Relaxed surfaces of Zr2NiAs2 (P63/mmc)

Miller indices refer to the conventional cell with roughly a = 3.9 Å, c = 13.0 Å. A slab's termination, or an adsorbate's site, needn't be the most stable one. Unless it was free, the lattice is the bulk crystal's, which may come from another functional.

A (10-14) slab (20 As, 10 Ni and 20 Zr atoms), relaxed in r2SCAN:
50
Lattice="3.906 0 0 0 18.9413 0 0 0 26.0467" pbc="T T F"
As 0 0.849 7.501
As 0 14.182 8.003
Zr 0 16.84 8.044
As 0 4.699 8.138
Ni 1.953 18.745 8.121
Zr 1.953 2.76 8.225
Zr 0 11.617 8.696
Ni 1.953 9.849 8.758
Zr 1.953 6.506 8.87
As 0 8.563 8.864
As 1.953 17.333 9.902
Zr 1.953 14.442 10.002
Zr 0 0.486 10.333
As 1.953 11.711 10.484
Ni 0 16.552 10.721
As 1.953 2.324 10.757
Zr 0 4.224 10.935
Ni 0 7.242 10.901
Zr 1.953 9.061 11.184
As 1.953 6.206 11.56
As 0 14.799 12.138
Zr 0 11.978 12.355
Zr 1.953 16.903 12.733
As 0 9.275 13.023
Ni 1.953 14.032 12.989
As 0 18.746 13.023
Ni 1.953 4.518 13.058
Zr 1.953 1.648 13.314
Zr 0 6.573 13.692
As 0 3.752 13.909
As 1.953 12.345 14.487
Zr 1.953 9.49 14.863
Ni 0 11.309 15.146
Zr 0 14.327 15.112
Ni 0 1.999 15.326
As 1.953 16.226 15.29
As 1.953 6.84 15.562
Zr 0 18.065 15.714
Zr 1.953 4.109 16.045
As 1.953 1.218 16.145
As 0 9.988 17.182
Zr 1.953 12.045 17.177
Ni 1.953 8.702 17.288
Zr 0 6.934 17.351
Zr 1.953 15.791 17.822
As 0 13.852 17.908
Ni 1.953 18.747 17.925
Zr 0 1.711 18.003
As 0 4.369 18.043
As 0 17.702 18.545

A (10-12) slab (16 As, 8 Ni and 16 Zr atoms), relaxed in r2SCAN with the first 16 atoms held:
40
Lattice="3.906 0 0 0 14.8815 0 0 0 27.3994" pbc="T T F"
As 1.953 5.266 11.691
Zr 0 3.126 11.865
As 1.953 1.289 12.193
As 0 8.73 12.193
Zr 0 14.334 12.522
As 1.953 12.194 12.695
Zr 0 6.381 13.526
Ni 1.953 4.241 13.7
Ni 0 11.682 13.7
Zr 1.953 9.542 13.873
As 0 3.728 14.704
Zr 1.953 1.589 14.878
As 1.953 7.192 15.206
As 0 14.633 15.206
Zr 1.953 12.796 15.534
As 0 10.656 15.708
As 0 6.035 8.085
Ni 1.953 7.169 8.207
Zr 0 8.875 8.212
As 0 2.499 9.032
Zr 1.953 4.379 9.096
As 1.953 10.564 9.084
Zr 1.953 0.77 9.696
As 0 13.761 9.71
Ni 1.953 12.764 10.392
Ni 0 5.803 10.533
Zr 1.953 7.975 10.585
Zr 0 11.04 10.918
Zr 1.953 4.883 16.481
Zr 0 7.948 16.814
Ni 1.953 10.12 16.866
Ni 0 3.158 17.008
Zr 0 0.271 17.703
As 1.953 2.161 17.69
As 0 5.359 18.315
Zr 0 11.544 18.303
As 1.953 13.423 18.368
Zr 1.953 7.047 19.187
Ni 0 8.754 19.192
As 1.953 9.888 19.314

A (11-28) slab (36 As, 18 Ni and 36 Zr atoms), relaxed in r2SCAN with the first 30 atoms held:
90
Lattice="6.7654 0 0 0 20.489 0 0 0 25.3667" pbc="T T F"
Zr 1.128 6.739 11.29
Zr 5.638 16.983 11.29
As 0 4.287 11.42
Ni 0 9.41 11.42
As 2.255 9.41 11.42
As 0 14.532 11.42
Ni 0 19.654 11.42
As 4.51 19.654 11.42
Zr 5.638 1.836 11.55
Zr 1.128 12.081 11.55
Zr 4.51 5.249 12.554
Zr 2.255 15.494 12.554
As 3.383 2.798 12.683
Ni 3.383 7.92 12.683
As 5.638 7.92 12.683
As 3.383 13.043 12.683
As 1.128 18.165 12.683
Ni 3.383 18.165 12.683
Zr 2.255 0.347 12.813
Zr 4.51 10.591 12.813
Zr 1.128 3.76 13.817
Zr 5.638 14.005 13.817
As 0 1.309 13.947
Ni 0 6.431 13.947
As 2.255 6.431 13.947
As 0 11.553 13.947
Ni 0 16.676 13.947
As 4.51 16.676 13.947
Zr 1.128 9.102 14.076
Zr 5.638 19.347 14.076
As 3.346 8.801 7.438
As 3.419 19.046 7.438
As 1.272 3.716 7.514
As 5.493 13.961 7.514
Zr 2.461 1.062 7.82
Zr 4.304 11.307 7.82
Zr 2.186 6.424 7.93
Zr 4.58 16.668 7.93
Ni 3.465 4.097 8.265
Ni 3.3 14.342 8.265
As 4.658 2.164 8.703
As 6.681 7.336 8.721
As 2.108 12.408 8.703
As 0.084 17.58 8.721
Ni 0.138 2.105 8.771
Ni 6.628 12.349 8.771
Zr 1.225 9.704 8.922
Zr 5.541 19.949 8.922
Zr 5.91 4.782 8.986
Zr 0.855 15.027 8.986
Zr 4.481 8.282 9.987
Zr 2.285 18.527 9.987
As 3.478 5.716 10.091
As 3.287 15.96 10.091
As 1.139 0.632 10.158
As 5.626 10.876 10.158
Ni 3.44 0.847 10.288
Zr 2.199 3.291 10.335
Ni 3.326 11.091 10.288
Zr 4.567 13.536 10.335
Zr 4.567 2.305 15.032
Zr 2.199 12.549 15.032
Ni 3.326 4.75 15.078
Ni 3.44 14.994 15.078
As 5.626 4.965 15.209
As 1.139 15.209 15.209
As 3.478 10.125 15.276
As 3.287 20.37 15.276
Zr 4.481 7.558 15.38
Zr 2.285 17.803 15.38
Zr 0.855 0.814 16.381
Zr 1.225 6.137 16.445
Zr 5.91 11.058 16.381
Zr 5.541 16.381 16.445
Ni 6.628 3.491 16.596
As 6.681 8.505 16.646
Ni 0.138 13.736 16.596
As 0.084 18.75 16.646
As 2.108 3.433 16.663
As 4.658 13.677 16.663
Ni 3.3 1.499 17.102
Ni 3.465 11.743 17.102
Zr 2.186 9.417 17.437
Zr 4.58 19.662 17.437
Zr 4.304 4.534 17.546
Zr 2.461 14.778 17.546
As 5.493 1.88 17.853
As 3.346 7.039 17.929
As 1.272 12.124 17.853
As 3.419 17.284 17.929

A (10-13) slab (32 As, 16 Ni and 32 Zr atoms), relaxed in r2SCAN with the first 34 atoms held:
80
Lattice="7.812 0 0 1.953 16.6935 0 0 0 25.7436" pbc="T T F"
Zr 3.906 12.086 11.073
Zr 7.812 12.086 11.073
As 3.906 1.26 11.305
As 7.812 1.26 11.305
Zr 1.953 3.396 11.52
Zr 5.859 3.396 11.52
As 3.906 5.262 11.529
As 7.812 5.262 11.529
Zr 1.953 7.128 11.537
Zr 5.859 7.128 11.537
As 3.906 9.264 11.753
As 7.812 9.264 11.753
Zr 1.953 15.132 11.985
Zr 5.859 15.132 11.985
Ni 1.953 0.575 12.2
Ni 5.859 0.575 12.2
As 1.953 12.581 12.872
As 5.859 12.581 12.872
Ni 3.906 7.893 13.543
Ni 7.812 7.893 13.543
Zr 1.953 10.029 13.758
Zr 5.859 10.029 13.758
As 3.906 15.897 13.991
As 7.812 15.897 13.991
Zr 3.906 1.34 14.206
Zr 7.812 1.34 14.206
As 1.953 3.206 14.215
As 5.859 3.206 14.215
Zr 3.906 5.072 14.223
Zr 7.812 5.072 14.223
As 1.953 7.208 14.439
As 5.859 7.208 14.439
Zr 3.906 13.076 14.671
Zr 7.812 13.076 14.671
As 1.952 16.536 7.464
Ni 3.915 12.276 8.48
Ni 7.803 12.276 8.478
Zr 5.861 13.942 8.505
Zr 1.952 14.113 8.499
As 1.966 3.385 8.567
As 5.846 3.386 8.567
As 1.955 7.258 8.657
As 5.856 7.272 8.657
As 1.953 11.158 8.802
Zr 7.806 5.412 8.943
As 5.859 11.15 8.858
Zr 3.91 5.379 8.973
Zr 3.892 9.119 9.076
Zr 7.826 9.123 9.078
Zr 1.779 0.614 9.328
Zr 6.032 0.615 9.327
Ni 3.906 2.527 9.437
Ni 7.812 2.798 9.632
As 3.928 14.694 10.172
As 7.79 14.694 10.173
Ni 1.954 10.098 10.921
Ni 5.858 10.082 10.928
Ni 1.954 15.08 14.816
Ni 5.858 15.063 14.823
As 3.884 10.468 15.572
As 7.834 10.467 15.57
Ni 5.859 5.67 16.111
Ni 1.953 5.941 16.306
Zr 4.08 7.854 16.416
Zr 7.639 7.853 16.417
Zr 3.92 16.042 16.668
Zr 7.798 16.038 16.666
Zr 1.949 3.089 16.771
Zr 5.865 3.056 16.801
As 1.953 14.011 16.885
As 5.859 14.003 16.942
As 3.904 1.21 17.087
As 7.815 1.196 17.087
As 3.893 5.083 17.177
As 7.825 5.082 17.177
Zr 5.86 11.048 17.244
Zr 1.951 11.219 17.238
Ni 3.897 12.885 17.263
Ni 7.821 12.886 17.266
As 5.86 8.625 18.279
